Relaxed structures: Pnma GeSe(001) on F-43m CdSe(110)

2 cells of GeSe(001) on 3 of CdSe(110), with [010] along [1-1-2]; the film is strained by −1.1% and −2.9% in the plane and +2.5% along its normal. The learned potential PET-MAD placed the film on the substrate, for up to three pairs of terminations. DFT then relaxed up to 6 Å on each side of the interface, with the rest of the substrate held and the rest of the film rigid, and the same atoms of each slab alone.

The interface (33 Cd, 40 Ge and 73 Se atoms), relaxed in r2SCAN+rVV10:
146
Lattice="4.3211 6.1109 0 -8.6421 6.1109 0 0 0 61.44" pbc="T T F"
Se -2.155 1.693 6.947
Se -6.476 7.804 6.947
Se -2.155 7.804 6.947
Cd 0.005 0.479 7.679
Cd -4.316 6.59 7.679
Cd 0.005 6.59 7.679
Cd -2.156 3.071 9.172
Cd 2.165 3.071 9.172
Cd -2.156 9.182 9.172
Se -4.318 4.598 9.341
Se 0.003 4.598 9.341
Se -4.318 10.708 9.341
Se -2.156 1.574 11.409
Se -6.477 7.685 11.409
Se -2.156 7.685 11.409
Cd 0.005 0.041 11.498
Cd -4.316 6.152 11.498
Cd 0.005 6.152 11.498
Cd -2.16 3.055 13.604
Cd 2.16 3.055 13.604
Se -4.321 4.583 13.604
Se 0 4.583 13.604
Cd -2.16 9.166 13.604
Se -4.321 10.694 13.604
Cd 0 0 15.764
Se -2.161 1.528 15.764
Cd -4.321 6.111 15.764
Cd 0 6.111 15.764
Se -6.482 7.639 15.764
Se -2.161 7.639 15.764
Cd -2.16 3.055 17.925
Cd 2.16 3.055 17.925
Se -4.321 4.583 17.925
Se 0 4.583 17.925
Cd -2.16 9.166 17.925
Se -4.321 10.694 17.925
Cd 0 0 20.085
Se -2.16 1.528 20.085
Cd -4.321 6.111 20.085
Cd 0 6.111 20.085
Se -6.482 7.639 20.085
Se -2.161 7.639 20.085
Cd -2.16 3.055 22.246
Cd 2.16 3.055 22.246
Se -4.321 4.583 22.246
Se 0 4.583 22.246
Cd -2.16 9.166 22.246
Se -4.321 10.694 22.246
Cd 0.002 0.024 24.371
Se -2.154 1.55 24.417
Cd -0.009 6.141 24.371
Cd -4.301 6.16 24.35
Se -6.483 7.657 24.399
Se -2.152 7.702 24.468
Se -4.299 4.574 26.475
Se -4.323 10.693 26.516
Cd -2.12 3.061 26.604
Se 0.026 4.624 26.557
Cd -6.475 9.168 26.581
Cd -2.151 9.176 26.73
Cd -4.138 6.472 28.218
Cd 0.009 6.612 28.235
Cd 4.096 6.268 28.465
Se -6.457 7.551 28.639
Se -2.218 1.824 28.886
Se -2.13 7.837 28.995
Ge -6.206 9.496 30.585
Ge 0.071 0.203 31.084
Se 0.482 2.469 31.981
Se -4.486 8.189 31.978
Se -6.632 5.158 32.101
Se 2.579 5.474 32.461
Ge -1.654 3.993 32.601
Ge 0.575 7.032 32.638
Ge -5.966 7.029 33.731
Ge -3.797 9.959 33.737
Se -2.444 2.319 34.325
Se -0.319 5.303 34.304
Se -3.941 5.589 34.379
Se -1.753 8.593 34.385
Ge -0.408 0.812 34.923
Ge 1.745 3.831 34.954
Ge -4.771 3.88 36.092
Ge -2.609 6.918 36.108
Se 2.562 5.58 36.609
Se 0.393 2.517 36.674
Se -6.786 5.307 36.774
Se -4.626 8.362 36.774
Ge -1.62 3.945 37.262
Ge 0.54 7 37.262
Ge -5.94 7.003 38.481
Ge -3.78 10.059 38.481
Se -2.465 2.248 38.968
Se -0.304 5.303 38.968
Se -3.933 5.569 39.121
Se -1.772 8.624 39.121
Ge -0.46 0.811 39.601
Ge 1.7 3.866 39.601
Ge -4.778 3.87 40.825
Ge -2.617 6.925 40.825
Se 0.387 2.512 41.307
Se 2.548 5.567 41.307
Se -6.786 5.307 41.46
Se -4.626 8.362 41.46
Ge -1.62 3.945 41.947
Ge 0.54 7 41.947
Ge -5.94 7.003 43.166
Ge -3.78 10.059 43.166
Se -2.465 2.248 43.653
Se -0.304 5.303 43.653
Se -3.933 5.569 43.806
Se -1.772 8.624 43.806
Ge -0.46 0.811 44.286
Ge 1.7 3.866 44.286
Ge -4.778 3.87 45.51
Ge -2.617 6.925 45.51
Se 0.387 2.512 45.993
Se 2.548 5.567 45.993
Se -6.786 5.307 46.145
Se -4.626 8.362 46.145
Ge -1.62 3.945 46.632
Ge 0.54 7 46.632
Ge -5.94 7.003 47.852
Ge -3.78 10.059 47.852
Se -2.465 2.248 48.338
Se -0.304 5.303 48.338
Se -3.933 5.569 48.492
Se -1.772 8.624 48.492
Ge -0.459 0.823 49.039
Ge 1.701 3.878 49.039
Ge -4.734 3.845 50.185
Ge -2.573 6.9 50.185
Se 0.371 2.529 50.73
Se 2.532 5.585 50.73
Se -6.771 5.29 50.859
Se -4.611 8.346 50.859
Ge -1.647 3.957 51.441
Ge 0.514 7.013 51.441
Ge -5.986 7.028 52.524
Ge -3.826 10.084 52.524
Se -2.354 2.166 53.111
Se -0.193 5.221 53.111
Se -3.906 5.554 53.086
Se -1.745 8.609 53.086
Ge -4.148 3.436 54.444
Ge -1.988 6.491 54.444

The strained slab of Pnma GeSe(001) alone (40 Ge and 40 Se atoms), relaxed in r2SCAN+rVV10:
80
Lattice="4.3211 6.1109 0 -8.6421 6.1109 0 0 0 38.4" pbc="T T F"
Ge 0.167 0.4 7.359
Ge 2.328 3.455 7.36
Se -6.665 5.229 8.66
Se -4.504 8.284 8.661
Se 0.439 2.499 8.753
Se 2.6 5.555 8.753
Ge -1.67 3.988 9.261
Ge 0.491 7.044 9.261
Ge -5.964 7.025 10.351
Ge -3.803 10.08 10.351
Se -2.467 2.261 10.941
Se -0.307 5.316 10.941
Se -3.943 5.593 11.012
Se -1.783 8.649 11.012
Ge -0.396 0.796 11.571
Ge 1.764 3.851 11.571
Ge -4.773 3.888 12.727
Ge -2.612 6.943 12.727
Se 0.401 2.523 13.267
Se 2.562 5.578 13.267
Se -6.786 5.313 13.424
Se -4.625 8.368 13.424
Ge -1.62 3.951 13.912
Ge 0.541 7.006 13.912
Ge -5.94 7.009 15.131
Ge -3.779 10.065 15.131
Se -2.465 2.254 15.618
Se -0.304 5.309 15.618
Se -3.932 5.575 15.771
Se -1.772 8.63 15.771
Ge -0.46 0.817 16.251
Ge 1.701 3.872 16.251
Ge -4.777 3.876 17.475
Ge -2.617 6.931 17.475
Se 0.388 2.518 17.957
Se 2.549 5.574 17.957
Se -6.786 5.313 18.11
Se -4.625 8.368 18.11
Ge -1.62 3.951 18.597
Ge 0.541 7.006 18.597
Ge -5.94 7.009 19.816
Ge -3.779 10.065 19.816
Se -2.465 2.254 20.303
Se -0.304 5.309 20.303
Se -3.932 5.575 20.456
Se -1.772 8.63 20.456
Ge -0.46 0.817 20.936
Ge 1.701 3.872 20.936
Ge -4.777 3.876 22.16
Ge -2.617 6.931 22.16
Se 0.388 2.518 22.642
Se 2.549 5.574 22.642
Se -6.786 5.313 22.795
Se -4.625 8.368 22.795
Ge -1.62 3.951 23.282
Ge 0.541 7.006 23.282
Ge -5.94 7.009 24.502
Ge -3.779 10.065 24.502
Se -2.465 2.254 24.988
Se -0.304 5.309 24.988
Se -3.932 5.575 25.141
Se -1.772 8.63 25.141
Ge -0.459 0.829 25.689
Ge 1.702 3.884 25.689
Ge -4.733 3.851 26.835
Ge -2.573 6.906 26.835
Se 0.372 2.535 27.38
Se 2.532 5.591 27.38
Se -6.771 5.297 27.509
Se -4.611 8.352 27.509
Ge -1.646 3.963 28.091
Ge 0.514 7.019 28.091
Ge -5.986 7.035 29.174
Ge -3.825 10.09 29.174
Se -3.905 5.56 29.736
Se -1.745 8.616 29.736
Se -2.353 2.172 29.761
Se -0.193 5.228 29.761
Ge -4.148 3.442 31.094
Ge -1.987 6.498 31.094
